Relaxed structures: Fm-3m CsH(100) on P3221 SiO2(01-11)

5 cells of CsH(100) on 3 of SiO2(01-11), with [031] along [10-1-1]; the film is strained by +3.5% and −3.1% in the plane and +0.2% along its normal. The learned potential PET-MAD placed the film on the substrate, for up to three pairs of terminations. DFT then relaxed up to 6 Å on each side of the interface, with the rest of the substrate held and the rest of the film rigid, and the same atoms of each slab alone.

The interface (30 Cs, 30 H, 108 O and 54 Si atoms), relaxed in r2SCAN+rVV10:
222
Lattice="7.311 6.8404 0 -7.311 6.8404 0 0 0 50.4" pbc="T T F"
O -1.329 5.478 6.505
O 3.545 5.478 6.505
O 1.108 12.318 6.505
O -3.066 3.472 7.304
O 1.808 3.472 7.304
O -0.629 10.313 7.304
Si -2.143 4.816 7.62
Si 2.731 4.816 7.62
Si 0.294 11.656 7.62
O -0.113 1.616 7.77
O -2.55 8.456 7.77
O 2.324 8.456 7.77
Si 1.31 2.265 8.19
Si -1.127 9.106 8.19
Si 3.747 9.106 8.19
O -5.008 7.83 8.318
O -0.134 7.83 8.318
O 4.74 7.83 8.318
O -3.228 5.864 8.409
O 1.646 5.864 8.409
O -0.791 12.705 8.409
Si -3.504 7.403 8.475
Si 1.37 7.403 8.475
Si 6.244 7.403 8.475
O -1.294 4.306 8.977
O 3.58 4.306 8.977
O 1.143 11.146 8.977
O 1.1 2.708 9.751
O -1.337 9.549 9.751
O 3.537 9.549 9.751
O -0.722 0.84 10.421
O -3.159 7.68 10.421
O 1.715 7.68 10.421
Si -1.28 4.703 10.509
Si 3.594 4.703 10.509
Si 1.157 11.543 10.509
O -5.162 5.973 10.792
O -0.288 5.973 10.792
O 4.586 5.973 10.792
Si 0.173 2.236 10.943
Si -2.264 9.077 10.943
Si 2.61 9.077 10.943
O -2.695 5.136 11.144
O 2.179 5.136 11.144
O -0.258 11.976 11.144
O -0.857 3.386 11.372
Si -3.714 6.329 11.363
Si 1.16 6.329 11.363
Si 6.034 6.329 11.363
O -3.294 10.226 11.372
O 1.58 10.226 11.372
O 1.107 1.922 12.198
O -1.33 8.762 12.198
O 3.544 8.762 12.198
O -3.767 6.646 12.939
O 1.107 6.646 12.939
O 5.981 6.646 12.939
Si 1.132 2.183 13.794
Si -1.305 9.024 13.794
Si 3.569 9.024 13.794
O -0.762 5.115 13.942
O 4.112 5.115 13.942
O 1.675 11.955 13.942
O -2.782 3.445 14.114
O 2.092 3.444 14.114
O -0.345 10.285 14.114
Si -4.701 6.402 14.229
Si 0.173 6.402 14.229
Si 5.047 6.402 14.229
O -0.345 2.519 14.344
O -2.782 9.36 14.344
O 2.092 9.36 14.344
O -5.636 7.689 14.516
O -0.762 7.689 14.516
O 4.112 7.689 14.516
Si -1.305 3.78 14.665
Si 3.569 3.78 14.665
Si 1.132 10.621 14.665
O -3.767 6.158 15.52
O 1.107 6.158 15.52
O 5.981 6.158 15.52
O -1.33 4.042 16.26
O 3.544 4.042 16.26
O 1.107 10.882 16.26
Si -3.742 6.419 17.115
Si 1.132 6.419 17.115
Si 6.006 6.419 17.115
O 1.675 2.51 17.264
O -0.762 9.351 17.264
O 4.112 9.351 17.264
O -0.345 0.84 17.436
O -2.782 7.68 17.436
O 2.092 7.68 17.436
Si -2.264 3.797 17.551
Si 2.61 3.797 17.551
Si 0.173 10.638 17.551
O -5.219 6.755 17.666
O -0.345 6.755 17.666
O 4.529 6.755 17.666
O -3.199 5.085 17.838
O 1.675 5.085 17.838
O -0.762 11.925 17.838
Si 1.132 1.176 17.986
Si -1.305 8.016 17.986
Si 3.569 8.016 17.986
O -1.33 3.553 18.841
O 3.544 3.553 18.841
O 1.107 10.393 18.841
O 1.107 1.437 19.582
O -1.33 8.277 19.582
O 3.544 8.277 19.582
Si -1.295 3.798 20.444
Si 3.574 3.863 20.426
O 6.512 6.72 20.395
Si 1.149 10.642 20.446
O 1.673 6.699 20.555
O -3.25 6.787 20.579
O 4.58 5.053 20.7
Si 0.116 1.139 20.821
O -0.302 5.025 20.775
O -5.198 5.058 20.756
Si -2.196 7.947 20.883
Si 2.599 7.994 20.859
O 2.131 4.136 21.047
O -2.769 4.176 20.954
O -0.336 10.983 20.979
O -0.782 2.439 21.144
O 1.665 9.284 21.143
Si -3.737 5.41 21.337
Si -1.261 12.283 21.269
Si 1.141 5.412 21.382
O -3.161 9.343 21.399
O -1.158 7.646 22.047
O -6.335 7.579 22.111
O 3.536 7.693 22.118
O 6.039 5.832 22.816
O -3.672 5.723 22.9
O 1.148 5.715 22.951
Si -3.524 9.584 23.242
O 2.266 2.417 23.513
O 4.161 4.244 23.489
Si -1.086 7.981 23.64
Si -6.074 7.987 23.654
Si 3.707 8.001 23.695
O 1.702 11.069 23.739
O 4.777 9.192 23.829
O -0.716 4.195 23.867
O -0.131 9.241 23.851
O -2.608 8.489 23.96
Si 5.192 5.395 24.168
Si -4.543 5.386 24.264
Si 0.306 5.397 24.35
O 2.314 8.493 24.347
O -0.061 1.669 24.442
O -0.698 6.72 24.516
O 4.196 6.676 24.459
O -5.448 6.766 24.463
Si 1.264 9.73 24.519
Si -1.196 2.838 24.574
O -1.293 11.762 25.386
O -3.802 4.956 25.555
O 1.095 5.105 25.653
H -1.431 2.979 26.026
H 1.08 9.905 25.968
Cs -1.929 9.544 27.2
Cs 2.749 7.052 27.267
Cs 0.814 12.635 27.283
Cs -1.999 5.745 27.525
Cs 1.327 3.175 27.813
H -4.255 7.689 27.849
H 3.658 4.612 28.303
H 0.235 7.937 28.405
H -2.865 4.635 30.509
H 0.002 12.883 30.514
Cs 1.246 9.963 30.738
H 1.228 3.286 30.932
Cs -4.366 7.432 30.898
Cs 4.331 4.683 31.044
Cs 0.062 6.207 30.953
H 2.948 7.469 31.022
Cs -1.565 1.886 31.056
H -1.601 8.801 31.133
H -1.545 1.93 34.084
Cs 1.38 3.299 34.084
Cs -3.007 4.667 34.084
H 4.304 4.667 34.084
H -0.083 6.035 34.084
H -4.469 7.403 34.084
Cs 2.842 7.403 34.084
Cs -1.545 8.771 34.084
H 1.38 10.139 34.084
Cs -0.083 12.875 34.084
Cs -1.545 1.93 37.249
H 1.38 3.299 37.249
H -3.007 4.667 37.249
Cs 4.304 4.667 37.249
Cs -0.083 6.035 37.249
Cs -4.469 7.403 37.249
H 2.842 7.403 37.249
H -1.545 8.771 37.249
Cs 1.38 10.139 37.249
H -0.083 12.875 37.249
H -1.553 1.929 40.437
Cs 1.391 3.307 40.421
Cs -2.995 4.676 40.421
H 4.296 4.665 40.437
H -0.091 6.033 40.437
H -4.477 7.401 40.437
Cs 2.853 7.412 40.421
Cs -1.533 8.78 40.421
H 1.371 10.137 40.437
Cs -0.071 12.884 40.421
H 1.376 3.292 43.513
H -3.011 4.66 43.513
H 2.838 7.396 43.513
H -1.549 8.764 43.513
H -0.087 12.868 43.513
Cs -1.545 1.928 43.582
Cs 4.304 4.664 43.582
Cs -0.083 6.032 43.582
Cs -4.47 7.4 43.582
Cs 1.379 10.136 43.582

The strained slab of Fm-3m CsH(100) alone (30 Cs and 30 H atoms), relaxed in r2SCAN+rVV10:
60
Lattice="7.311 6.8404 0 -7.311 6.8404 0 0 0 30.24" pbc="T T F"
Cs 1.334 3.187 7.19
Cs -3.064 4.534 7.222
Cs 2.797 7.27 7.212
Cs -1.6 8.636 7.183
Cs -0.124 12.743 7.208
H -1.6 1.791 7.3
H 4.229 4.54 7.301
H -0.15 5.911 7.297
H -4.531 7.273 7.291
H 1.316 10.002 7.312
H 1.33 3.172 10.339
H 2.8 7.274 10.348
H -1.599 8.635 10.336
H -0.131 12.742 10.349
Cs -1.577 1.806 10.385
H -3.059 4.527 10.352
Cs 4.268 4.535 10.386
Cs -0.128 5.913 10.39
Cs -4.521 7.271 10.381
Cs 1.329 9.993 10.4
H -1.573 1.793 13.56
Cs 1.351 3.161 13.56
Cs -3.036 4.529 13.56
H 4.275 4.529 13.56
H -0.111 5.897 13.56
H -4.498 7.265 13.56
Cs 2.813 7.265 13.56
Cs -1.573 8.633 13.56
H 1.351 10.002 13.56
Cs -0.111 12.738 13.56
Cs -1.573 1.793 16.725
H 1.351 3.161 16.725
H -3.036 4.529 16.725
Cs 4.275 4.529 16.725
Cs -0.111 5.897 16.725
Cs -4.498 7.265 16.725
H 2.813 7.265 16.725
H -1.573 8.633 16.725
Cs 1.351 10.002 16.725
H -0.111 12.738 16.725
H -1.582 1.791 19.912
Cs 1.363 3.17 19.896
Cs -3.024 4.538 19.896
H 4.267 4.528 19.912
H -0.119 5.896 19.912
H -4.506 7.264 19.912
Cs 2.825 7.274 19.896
Cs -1.562 8.642 19.896
H 1.343 10 19.912
Cs -0.1 12.747 19.896
H 1.347 3.155 22.988
H -3.04 4.523 22.988
H 2.809 7.259 22.988
H -1.577 8.627 22.988
H -0.115 12.731 22.988
Cs -1.574 1.791 23.057
Cs 4.275 4.527 23.057
Cs -0.112 5.895 23.057
Cs -4.498 7.263 23.057
Cs 1.351 9.999 23.057
